Relaxed surfaces of LiPrP (P4/nmm)

Miller indices refer to the conventional cell with roughly a = 4.2 Å, c = 7.0 Å. A slab's termination, or an adsorbate's site, needn't be the most stable one. Unless it was free, the lattice is the bulk crystal's, which may come from another functional.

A (001) slab with O added as an adsorbate (8 Li, 1 O, 8 P and 8 Pr atoms), relaxed in RPBE with the first 16 atoms held:
25
Lattice="4.1878 4.1878 0 -4.1878 4.1878 0 0 0 27.4494" pbc="T T F"
Pr 1.047 1.047 6.423
Pr 1.047 5.235 6.423
P -1.047 3.141 7.251
P 3.141 3.141 7.251
Li -1.047 1.047 8.895
Li -3.141 3.141 8.895
Li 1.047 3.141 8.895
Li -1.047 5.235 8.895
P 1.047 1.047 10.536
P 1.047 5.235 10.536
Pr -1.047 3.141 11.316
Pr 3.141 3.141 11.316
Pr 1.047 1.047 13.634
Pr 1.047 5.235 13.634
P -1.047 3.141 14.413
P 3.141 3.141 14.413
Li -1.047 1.047 15.996
Li -3.141 3.141 16.071
Li 1.047 3.141 16.071
Li -1.047 5.235 16.114
P -3.137 5.235 17.558
P 1.043 5.235 17.558
Pr -1.047 2.778 18.764
Pr 3.141 3.505 18.764
O -1.047 1.047 20.106

A (001) slab (8 Li, 8 P and 8 Pr atoms), relaxed in RPBE with the first 16 atoms held:
24
Lattice="4.1878 4.1878 0 -4.1878 4.1878 0 0 0 27.4494" pbc="T T F"
Pr 1.047 1.047 6.423
Pr 1.047 5.235 6.423
P -1.047 3.141 7.251
P 3.141 3.141 7.251
Li -1.047 1.047 8.895
Li -3.141 3.141 8.895
Li 1.047 3.141 8.895
Li -1.047 5.235 8.895
P 1.047 1.047 10.536
P 1.047 5.235 10.536
Pr -1.047 3.141 11.316
Pr 3.141 3.141 11.316
Pr 1.047 1.047 13.634
Pr 1.047 5.235 13.634
P -1.047 3.141 14.413
P 3.141 3.141 14.413
Li -1.047 1.047 16.06
Li -3.141 3.141 16.063
Li 1.047 3.141 16.063
Li -1.047 5.235 16.069
P 1.047 1.047 17.703
P 1.047 5.235 17.703
Pr -1.047 3.137 18.536
Pr 3.141 3.145 18.536
